Relaxed structures from a DFT study of the reaction O-H* + Mo(NtBu)2(NMe2)2 → O-Mo(NtBu)2(NMe2)* + HNMe2 (first ligand exchange) on hydroxylated α-Al2O3(0001), with 15.3 bridging OH per nm²

They can include metastable forms and reference structures, such as a clean host or a free molecule. Learned potentials proposed many of the starting structures, and made any amorphous part.

A slab (Al49C10H44MoN3O84), relaxed in r2SCAN+rVV10 with the first 35 atoms held:
191
Lattice="12.5758 0 0 -6.2879 10.891 0 0 0 27.5" pbc="T T F"
Al 0.001 0 6
Al 8.085 1.556 6
Al 3.594 3.112 6
Al -0.897 4.668 6
Al 7.187 6.224 6
Al 2.696 7.78 6
Al -1.796 9.335 6
O 11.002 0.59 6.137
O 1.299 1.069 6.137
O 3.871 1.453 6.137
O 6.511 2.146 6.137
O 9.383 2.625 6.137
O -0.621 3.009 6.137
O 2.019 3.702 6.137
O 4.892 4.181 6.137
O 7.464 4.565 6.137
O -2.472 5.258 6.137
O 0.401 5.737 6.137
O 2.972 6.121 6.137
O 5.612 6.814 6.137
O -4.091 7.293 6.137
O -1.519 7.677 6.137
O 1.121 8.369 6.137
O 3.994 8.848 6.137
O 6.565 9.233 6.137
O -3.37 9.925 6.137
O -0.498 10.404 6.137
O 2.074 10.789 6.137
Al 5.391 1.038 7.002
Al 0.899 2.594 7.002
Al 8.984 4.149 7.002
Al 4.492 5.705 7.002
Al 0.001 7.261 7.002
Al -4.491 8.817 7.002
Al 3.594 10.373 7.002
Al 2.696 0.519 7.281
Al 10.78 2.075 7.281
Al 6.289 3.631 7.281
Al 1.797 5.187 7.281
Al -2.694 6.743 7.28
Al 5.391 8.299 7.281
Al 0.899 9.855 7.279
O 4.275 0.065 8.279
O 6.79 0.559 8.279
O 9.598 0.933 8.28
O -0.215 1.623 8.281
O 2.298 2.116 8.279
O 5.107 2.488 8.279
O 7.869 3.176 8.281
O 10.383 3.67 8.278
O 0.616 4.047 8.281
O 3.377 4.733 8.283
O 5.89 5.226 8.276
O 8.7 5.6 8.278
O -1.112 6.287 8.281
O 1.399 6.782 8.276
O 4.205 7.154 8.282
O 6.969 7.845 8.279
O -3.094 8.339 8.275
O -0.282 8.712 8.277
O 2.478 9.402 8.277
O 4.993 9.896 8.277
O -4.775 10.269 8.279
Al 7.186 6.222 9.148
Al 2.693 7.781 9.143
Al -1.796 9.333 9.15
Al 0.002 0.001 9.152
Al 8.086 1.553 9.152
Al 3.596 3.11 9.152
Al -0.895 4.666 9.151
Al 5.388 1.036 9.611
Al 0.9 2.597 9.613
Al 8.981 4.148 9.609
Al 4.486 5.705 9.616
Al -0.001 7.263 9.611
Al -4.495 8.82 9.61
Al 3.593 10.373 9.611
O 8.363 0.115 10.468
O 11.187 0.48 10.468
O 1.112 0.966 10.467
O 3.872 1.677 10.465
O 6.697 2.03 10.47
O 9.197 2.519 10.466
O -0.619 3.237 10.463
O 2.204 3.589 10.474
O 4.711 4.076 10.466
O 7.465 4.786 10.463
O -2.287 5.144 10.466
O 0.22 5.644 10.48
O 2.955 6.335 10.474
O 5.799 6.698 10.465
O 8.297 7.186 10.458
O -1.53 7.896 10.45
O 1.313 8.256 10.463
O 3.811 8.742 10.455
O 6.564 9.459 10.464
O -3.188 9.815 10.467
O -0.686 10.297 10.462
Al 2.697 0.519 11.389
Al 10.781 2.076 11.379
Al 6.294 3.626 11.385
Al 1.799 5.176 11.421
Al -2.703 6.743 11.373
Al 5.398 8.3 11.394
Al 0.898 9.846 11.388
Al 12.554 0.021 11.726
Al 8.065 1.567 11.726
Al 3.579 3.132 11.722
Al -0.917 4.694 11.72
Al 7.164 6.242 11.718
Al 2.697 7.787 11.699
Al -1.817 9.358 11.721
O 4.243 7.322 12.525
O -0.275 8.873 12.527
O 6.938 0.434 12.602
O 9.61 1.103 12.574
O -0.415 1.552 12.625
O 2.446 2.002 12.604
H 0.344 2.16 12.621
O 5.118 2.656 12.574
O 7.67 3.092 12.63
O -2.036 3.557 12.615
H 8.429 3.7 12.648
O 0.616 4.246 12.582
O 3.178 4.647 12.627
O 6.062 5.103 12.626
O 8.709 5.766 12.564
O -1.323 6.228 12.619
H -0.608 6.883 12.555
O 6.784 7.771 12.616
O -2.95 8.226 12.6
H 7.54 8.382 12.634
O 2.275 9.293 12.639
O 5.134 9.785 12.604
O -4.769 10.439 12.571
O -2.22 10.876 12.632
H 4.825 0.594 12.657
H 3.909 5.286 12.658
O 1.611 6.697 12.717
H 3.033 9.903 12.682
H 7.28 0.138 13.447
H 2.827 1.727 13.441
H -1.598 3.23 13.405
H 6.517 4.786 13.41
H -2.566 7.95 13.435
H 9.761 1.389 13.474
H 5.266 2.952 13.472
H 0.752 4.582 13.479
H 8.871 6.042 13.466
H 4.257 7.51 13.469
H -0.041 8.894 13.467
H 5.476 9.491 13.451
H -4.605 10.695 13.478
Mo 1.616 6.899 14.609
H 0.866 2.794 14.707
H 5.865 7.775 14.812
H 5.041 5.417 15.011
H -1.301 4.196 15.163
H -1.313 7.181 15.185
N 0.423 8.355 15.247
N 0.95 5.456 15.342
N 3.198 7.283 15.281
H -1.598 8.929 15.366
H 1.911 9.823 15.385
H 0.242 10.433 15.514
H 2.332 3.213 15.598
C 1.253 3.07 15.688
C -0.947 8.092 15.659
C 5.455 8.022 15.796
H 5.1 9.056 15.794
C 0.92 9.61 15.785
C 4.777 5.622 16.05
C -0.932 4.221 16.189
C 0.597 4.357 16.207
C 4.31 7.075 16.182
H 3.976 4.939 16.338
H 1.058 2.25 16.384
H 6.268 7.944 16.523
H -1.24 3.309 16.705
H -1.395 5.076 16.687
H 5.647 5.439 16.687
H -1.026 7.976 16.75
H 0.979 9.584 16.883
C 1.069 4.639 17.636
C 3.856 7.378 17.613
H 2.158 4.663 17.683
H 3.54 8.42 17.694
H 3.015 6.742 17.888
H 0.684 5.601 17.979
H 0.712 3.858 18.311
H 4.674 7.208 18.318

A slab (Al49C10H44MoN3O84), relaxed in r2SCAN+rVV10 with the first 35 atoms held:
191
Lattice="12.5758 0 0 -6.2879 10.891 0 0 0 27.5" pbc="T T F"
Al 0.001 0 6
Al 8.085 1.556 6
Al 3.594 3.112 6
Al -0.897 4.668 6
Al 7.187 6.224 6
Al 2.696 7.78 6
Al -1.796 9.335 6
O 11.002 0.59 6.137
O 1.299 1.069 6.137
O 3.871 1.453 6.137
O 6.511 2.146 6.137
O 9.383 2.625 6.137
O -0.621 3.009 6.137
O 2.019 3.702 6.137
O 4.892 4.181 6.137
O 7.464 4.565 6.137
O -2.472 5.258 6.137
O 0.401 5.737 6.137
O 2.972 6.121 6.137
O 5.612 6.814 6.137
O -4.091 7.293 6.137
O -1.519 7.677 6.137
O 1.121 8.369 6.137
O 3.994 8.848 6.137
O 6.565 9.233 6.137
O -3.37 9.925 6.137
O -0.498 10.404 6.137
O 2.074 10.789 6.137
Al 5.391 1.038 7.002
Al 0.899 2.594 7.002
Al 8.984 4.149 7.002
Al 4.492 5.705 7.002
Al 0.001 7.261 7.002
Al -4.491 8.817 7.002
Al 3.594 10.373 7.002
Al 2.696 0.519 7.28
Al 10.78 2.075 7.281
Al 6.289 3.631 7.281
Al 1.797 5.187 7.281
Al -2.694 6.742 7.28
Al 5.391 8.299 7.281
Al 0.899 9.855 7.279
O 4.276 0.065 8.278
O 6.79 0.559 8.279
O 9.598 0.933 8.281
O -0.216 1.623 8.281
O 2.298 2.116 8.278
O 5.108 2.488 8.278
O 7.869 3.176 8.282
O 10.383 3.67 8.278
O 0.616 4.046 8.282
O 3.377 4.734 8.284
O 5.89 5.226 8.277
O 8.699 5.6 8.279
O -1.112 6.287 8.281
O 1.4 6.782 8.276
O 4.205 7.154 8.282
O 6.969 7.845 8.28
O -3.094 8.338 8.275
O -0.283 8.711 8.276
O 2.478 9.403 8.275
O 4.993 9.896 8.277
O -4.775 10.269 8.278
Al 7.186 6.221 9.15
Al 2.692 7.784 9.141
Al -1.796 9.332 9.148
Al 0.002 0.001 9.151
Al 8.087 1.554 9.156
Al 3.596 3.109 9.151
Al -0.897 4.666 9.153
Al 5.391 1.035 9.61
Al 0.899 2.598 9.613
Al 8.982 4.148 9.612
Al 4.485 5.704 9.614
Al -0.001 7.262 9.612
Al -4.495 8.818 9.608
Al 3.592 10.376 9.611
O -1.531 7.895 10.449
O 8.363 0.117 10.47
O 11.187 0.48 10.471
O 1.113 0.966 10.464
O 3.873 1.676 10.46
O 6.698 2.03 10.471
O 9.199 2.519 10.471
O -0.62 3.236 10.466
O 2.206 3.587 10.475
O 4.711 4.074 10.465
O 7.464 4.787 10.465
O -2.286 5.145 10.465
O 0.221 5.641 10.48
O 2.955 6.337 10.476
O 5.797 6.699 10.465
O 8.294 7.187 10.462
O 1.312 8.26 10.458
O 3.809 8.744 10.452
O 6.565 9.458 10.463
O -3.188 9.812 10.464
O -0.685 10.295 10.461
Al 2.698 0.516 11.375
Al 10.783 2.078 11.391
Al 6.295 3.626 11.386
Al 1.8 5.177 11.417
Al -2.702 6.74 11.375
Al 5.394 8.3 11.385
Al 0.898 9.849 11.391
Al 12.555 0.021 11.723
Al 8.067 1.568 11.732
Al 3.579 3.129 11.72
Al -0.912 4.694 11.725
Al 7.16 6.244 11.722
Al 2.685 7.79 11.696
Al -1.813 9.353 11.718
O 4.234 7.324 12.523
O -0.271 8.881 12.528
O 6.937 0.436 12.604
H 4.836 0.586 12.642
O 9.613 1.101 12.575
O -0.413 1.549 12.626
O 2.461 1.993 12.617
H 0.342 2.162 12.633
O 5.119 2.652 12.569
O 7.667 3.095 12.633
O -2.042 3.566 12.611
H 8.423 3.707 12.649
O 0.629 4.232 12.575
O 3.189 4.653 12.622
O 6.046 5.106 12.617
H 3.933 5.279 12.627
O 8.704 5.769 12.568
O -1.325 6.224 12.619
H -0.608 6.877 12.582
O 6.772 7.769 12.629
O -2.948 8.227 12.6
H 7.531 8.378 12.643
O 2.281 9.296 12.636
O 5.143 9.781 12.612
O -4.766 10.439 12.568
O -2.218 10.878 12.618
O 1.583 6.696 12.703
H 3.036 9.91 12.672
H 2.902 1.656 13.401
H 6.463 4.811 13.43
H -2.566 7.948 13.435
H 5.547 9.464 13.424
H 7.257 0.121 13.453
H 9.776 1.361 13.481
H 5.282 2.918 13.473
H -1.66 3.299 13.45
H 0.811 4.515 13.48
H 8.868 6.042 13.47
H 4.273 7.563 13.453
H -0.027 8.852 13.465
H -4.608 10.715 13.47
Mo 1.628 6.847 14.602
H -0.03 2.931 14.805
H -1.7 9.673 14.794
H 2.493 3.061 14.907
H 4.214 5.506 15.113
H -1.966 7.07 15.146
N 0.479 8.065 15.191
N 1.311 5.299 15.347
H 5.386 6.815 15.297
N 3.367 7.415 15.325
C 4.407 6.444 15.633
H 4.63 9.076 15.587
H 2.894 9.439 15.566
H -0.454 10.506 15.721
C -0.145 3.394 15.787
H -0.995 4.079 15.767
C -1.21 9.718 15.768
C 3.638 8.719 15.901
C 2.349 3.222 15.975
C 1.136 4.139 16.188
C -1.609 7.266 16.159
C -0.56 8.383 16.152
H 3.251 3.682 16.383
H 2.192 2.262 16.474
H -0.353 2.6 16.508
H -1.168 6.339 16.525
H -1.955 10.004 16.514
H 4.466 6.252 16.714
H -2.455 7.535 16.797
H 3.637 8.68 17
C 0.08 8.508 17.54
H 0.82 9.309 17.543
C 1.058 4.573 17.654
H 0.162 5.167 17.839
H 0.58 7.576 17.81
H 1.931 5.174 17.914
H 1.03 3.696 18.305
H -0.678 8.734 18.294

A slab (Al49C10H44MoN3O84), relaxed in r2SCAN+rVV10 with the first 35 atoms held:
191
Lattice="12.5758 0 0 -6.2879 10.891 0 0 0 27.5" pbc="T T F"
Al 0.001 0 6
Al 8.085 1.556 6
Al 3.594 3.112 6
Al -0.897 4.668 6
Al 7.187 6.224 6
Al 2.696 7.78 6
Al -1.796 9.335 6
O 11.002 0.59 6.137
O 1.299 1.069 6.137
O 3.871 1.453 6.137
O 6.511 2.146 6.137
O 9.383 2.625 6.137
O -0.621 3.009 6.137
O 2.019 3.702 6.137
O 4.892 4.181 6.137
O 7.464 4.565 6.137
O -2.472 5.258 6.137
O 0.401 5.737 6.137
O 2.972 6.121 6.137
O 5.612 6.814 6.137
O -4.091 7.293 6.137
O -1.519 7.677 6.137
O 1.121 8.369 6.137
O 3.994 8.848 6.137
O 6.565 9.233 6.137
O -3.37 9.925 6.137
O -0.498 10.404 6.137
O 2.074 10.788 6.137
Al 5.39 1.038 7.002
Al 0.899 2.594 7.002
Al 8.984 4.149 7.002
Al 4.492 5.705 7.002
Al 0.001 7.261 7.002
Al -4.49 8.817 7.002
Al 3.594 10.373 7.002
Al 2.695 0.517 7.281
Al 10.779 2.074 7.282
Al 6.291 3.631 7.28
Al 1.796 5.191 7.279
Al -2.694 6.743 7.28
Al 5.39 8.298 7.281
Al 0.899 9.854 7.282
O 4.273 0.069 8.284
O 6.787 0.56 8.28
O 9.599 0.933 8.28
O -0.216 1.622 8.284
O 2.295 2.116 8.282
O 5.105 2.489 8.281
O 7.871 3.174 8.283
O 10.386 3.667 8.283
O 0.613 4.043 8.282
O 3.378 4.73 8.274
O 5.893 5.223 8.276
O 8.703 5.597 8.279
O -1.117 6.29 8.279
O 1.397 6.785 8.275
O 4.211 7.156 8.273
O 6.973 7.844 8.278
O -3.093 8.34 8.276
O -0.286 8.716 8.278
O 2.478 9.402 8.28
O 4.992 9.894 8.278
O -4.777 10.27 8.28
Al 3.594 3.115 9.138
Al 7.193 6.22 9.148
Al 8.088 1.551 9.155
Al -0.9 4.67 9.153
Al 2.699 7.782 9.161
Al -1.798 9.335 9.153
Al 6.285 10.887 9.152
Al 5.387 1.039 9.613
Al 0.895 2.591 9.607
Al 8.986 4.144 9.616
Al 4.5 5.713 9.6
Al -0.005 7.272 9.609
Al -4.495 8.812 9.612
Al 3.588 10.364 9.618
O 2.971 6.342 10.423
O 8.358 0.123 10.464
O 11.183 0.473 10.472
O 1.103 0.963 10.474
O 3.854 1.683 10.468
O 6.693 2.035 10.47
O 9.203 2.518 10.477
O -0.603 3.222 10.493
O 2.197 3.607 10.473
O 4.705 4.078 10.464
O 7.467 4.782 10.466
O -2.279 5.131 10.472
O 0.21 5.629 10.453
O 5.81 6.695 10.453
O 8.309 7.18 10.46
O -1.525 7.906 10.457
O 1.302 8.255 10.466
O 3.8 8.737 10.466
O 6.559 9.446 10.465
O -3.191 9.815 10.465
O -0.691 10.304 10.471
Al 1.803 5.248 11.329
Al 2.682 0.513 11.377
Al 10.785 2.065 11.404
Al 6.296 3.627 11.391
Al -2.679 6.736 11.383
Al 5.378 8.275 11.401
Al 0.901 9.852 11.388
Al 8.063 1.574 11.731
Al 3.584 3.136 11.695
Al -0.885 4.677 11.732
Al 7.176 6.24 11.714
Al -1.82 9.366 11.73
Al 6.245 10.861 11.723
Al 2.652 7.778 11.763
O 4.225 7.318 12.507
O 4.039 0.01 12.622
O 6.929 0.448 12.607
O 9.603 1.106 12.576
O 2.367 2.072 12.59
O 5.098 2.652 12.562
O 7.655 3.098 12.633
O -1.995 3.549 12.63
O 3.217 4.679 12.613
O 6.029 5.118 12.597
H 3.994 5.271 12.581
O 8.714 5.761 12.571
O -1.298 6.212 12.592
O 1.601 6.608 12.628
H -0.54 6.821 12.643
O 6.779 7.758 12.617
O -2.953 8.226 12.596
H 7.535 8.369 12.63
O -0.276 8.882 12.556
O 2.257 9.321 12.627
O 5.118 9.752 12.602
O -4.768 10.45 12.561
H 4.796 0.62 12.658
O -0.447 1.47 12.667
H 0.4 1.924 12.726
H 1.089 3.441 12.746
H 8.398 3.724 12.664
O 0.692 4.322 12.664
H 3.028 9.913 12.65
H 7.3 0.155 13.443
H 9.772 1.327 13.492
H 2.686 1.855 13.471
H 5.254 2.873 13.48
H -1.625 3.285 13.476
H 6.372 4.859 13.455
H 8.847 6.032 13.48
H 4.266 7.147 13.456
H -2.616 7.96 13.454
H -0.048 9.038 13.472
H 5.432 9.443 13.454
H -4.565 10.615 13.481
Mo 1.872 5.626 14.364
H -1.994 5.541 14.718
H -1.286 8.021 14.807
H 5.731 7.544 14.908
H 3.587 9.051 15.022
N 3.292 6.418 15.062
H 1.185 1.903 15.242
H 3.621 2.261 15.17
H 0.111 3.304 15.217
N 2.142 3.791 15.157
H 4.222 3.938 15.229
N 0.472 6.09 15.292
C 1.066 2.943 15.596
C 3.421 3.278 15.565
C -1.827 5.534 15.796
C 5.445 7.167 15.893
C -1.011 7.906 15.855
H 5.809 6.139 15.972
C 3.405 8.638 16.016
H -1.623 4.509 16.112
C -0.634 6.446 16.131
C 3.924 7.197 16.101
H -0.162 8.563 16.059
H 2.326 8.651 16.185
H -2.724 5.876 16.319
H -1.852 8.217 16.479
H 1.001 2.894 16.698
H 3.493 3.186 16.663
H 5.95 7.766 16.656
H 3.891 9.27 16.764
H 3.979 5.572 17.531
C 3.593 6.591 17.468
C -0.261 6.285 17.609
H 2.515 6.555 17.613
H 0.132 5.284 17.793
H 0.496 7.015 17.897
H -1.141 6.438 18.237
H 4.042 7.183 18.27

A slab (Al49C10H44MoN3O84), relaxed in r2SCAN+rVV10 with the first 35 atoms held:
191
Lattice="12.5758 0 0 -6.2879 10.891 0 0 0 27.5" pbc="T T F"
Al 0.001 0 6
Al 8.085 1.556 6
Al 3.594 3.112 6
Al -0.897 4.668 6
Al 7.187 6.224 6
Al 2.696 7.78 6
Al -1.796 9.335 6
O 11.002 0.59 6.137
O 1.299 1.069 6.137
O 3.871 1.453 6.137
O 6.511 2.146 6.137
O 9.383 2.625 6.137
O -0.621 3.009 6.137
O 2.019 3.702 6.137
O 4.892 4.181 6.137
O 7.464 4.565 6.137
O -2.472 5.258 6.137
O 0.401 5.737 6.137
O 2.972 6.121 6.137
O 5.612 6.814 6.137
O -4.091 7.293 6.137
O -1.519 7.677 6.137
O 1.121 8.369 6.137
O 3.994 8.848 6.137
O 6.565 9.233 6.137
O -3.37 9.925 6.137
O -0.498 10.404 6.137
O 2.074 10.788 6.137
Al 5.39 1.038 7.002
Al 0.899 2.594 7.002
Al 8.984 4.149 7.002
Al 4.492 5.705 7.002
Al 0.001 7.261 7.002
Al -4.49 8.817 7.002
Al 3.594 10.373 7.002
Al 2.696 0.519 7.281
Al 10.78 2.075 7.281
Al 6.289 3.631 7.281
Al 1.797 5.187 7.282
Al -2.694 6.743 7.281
Al 5.391 8.299 7.282
Al 0.899 9.854 7.28
O 4.275 0.065 8.28
O 6.79 0.558 8.279
O 9.598 0.932 8.279
O -0.215 1.623 8.28
O 2.298 2.116 8.279
O 5.107 2.488 8.28
O 7.869 3.176 8.281
O 10.382 3.67 8.277
O 0.616 4.047 8.281
O 3.376 4.733 8.284
O 5.89 5.226 8.277
O 8.699 5.601 8.277
O -1.112 6.287 8.28
O 1.399 6.782 8.277
O 4.205 7.153 8.283
O 6.968 7.846 8.28
O -3.094 8.339 8.276
O -0.282 8.712 8.278
O 2.478 9.402 8.277
O 4.993 9.896 8.278
O -4.775 10.269 8.279
Al 7.186 6.222 9.148
Al 2.693 7.781 9.144
Al -1.796 9.332 9.15
Al 0.002 0.002 9.152
Al 8.087 1.553 9.152
Al 3.595 3.11 9.153
Al -0.896 4.666 9.151
Al 5.389 1.035 9.611
Al 0.899 2.597 9.613
Al 8.982 4.148 9.609
Al 4.485 5.706 9.617
Al -0.001 7.262 9.611
Al -4.495 8.821 9.61
Al 3.594 10.373 9.612
O 8.364 0.115 10.469
O 11.187 0.483 10.466
O 1.114 0.967 10.467
O 3.872 1.676 10.466
O 6.697 2.03 10.469
O 9.197 2.518 10.466
O -0.621 3.237 10.462
O 2.204 3.587 10.476
O 4.71 4.075 10.465
O 7.466 4.787 10.461
O -2.287 5.147 10.462
O 0.221 5.643 10.481
O 2.955 6.334 10.476
O 5.798 6.699 10.467
O 8.295 7.188 10.46
O -1.53 7.897 10.451
O 1.312 8.255 10.463
O 3.81 8.741 10.456
O 6.564 9.459 10.465
O -3.188 9.815 10.468
O -0.685 10.296 10.463
Al 2.697 0.518 11.388
Al 10.782 2.078 11.386
Al 6.294 3.626 11.379
Al 1.799 5.173 11.423
Al -2.703 6.742 11.373
Al 5.398 8.301 11.396
Al 0.899 9.846 11.388
Al 12.554 0.024 11.723
Al 8.066 1.567 11.726
Al 3.579 3.13 11.723
Al -0.916 4.694 11.719
Al 7.162 6.245 11.718
Al 2.695 7.786 11.7
Al -1.817 9.357 11.721
O 4.242 7.322 12.526
O -0.274 8.872 12.528
O 6.938 0.435 12.601
O 9.609 1.103 12.576
O -0.417 1.552 12.625
O 2.453 1.998 12.617
H 0.337 2.167 12.636
O 5.12 2.656 12.574
O 7.671 3.094 12.628
O -2.05 3.566 12.6
H 8.433 3.699 12.64
O 0.616 4.237 12.578
O 3.178 4.645 12.63
O 6.065 5.098 12.62
O 8.706 5.771 12.566
O -1.323 6.227 12.617
H -0.607 6.881 12.555
O 6.777 7.771 12.625
O -2.948 8.226 12.603
H 7.532 8.383 12.643
O 2.276 9.293 12.64
O 5.127 9.791 12.596
O -4.77 10.438 12.571
O -2.218 10.875 12.632
H 4.83 0.591 12.655
H 3.91 5.283 12.665
O 1.609 6.693 12.715
H 3.035 9.902 12.676
H 7.281 0.14 13.447
H 2.867 1.699 13.431
H -1.665 3.3 13.438
H 6.53 4.767 13.393
H -2.557 7.945 13.434
H 9.768 1.384 13.477
H 5.265 2.962 13.469
H 0.745 4.552 13.483
H 8.861 6.06 13.465
H 4.263 7.5 13.471
H -0.038 8.891 13.466
H 5.453 9.515 13.455
H -4.612 10.7 13.477
Mo 1.61 6.866 14.608
H -0.172 2.935 14.816
H 5.377 5.806 14.821
H 5.753 8.195 14.93
N 0.896 5.428 15.315
H -1.306 7.172 15.264
N 3.191 7.212 15.294
N 0.44 8.334 15.258
H -1.575 8.931 15.342
H 1.944 9.791 15.349
H 2.276 3.205 15.436
H -1.361 4.099 15.462
H 0.284 10.418 15.486
C -0.494 3.479 15.707
C -0.932 8.107 15.684
C 0.957 9.594 15.765
C 5.088 5.819 15.872
C 5.266 8.31 15.903
H 4.707 9.248 15.929
H 4.455 4.953 16.065
C 0.641 4.358 16.249
C 4.334 7.118 16.173
C 1.908 3.516 16.416
H -0.792 2.746 16.46
H 5.985 5.752 16.493
H 6.052 8.352 16.66
H -1.011 8.059 16.78
H 2.687 4.096 16.912
H 1.025 9.589 16.863
H 1.698 2.629 17.02
H -0.714 5.526 17.474
C 0.218 4.97 17.589
C 3.854 7.146 17.627
H 3.187 6.304 17.816
H 3.309 8.07 17.829
H 0.985 5.655 17.953
H 0.064 4.184 18.332
H 4.701 7.082 18.313
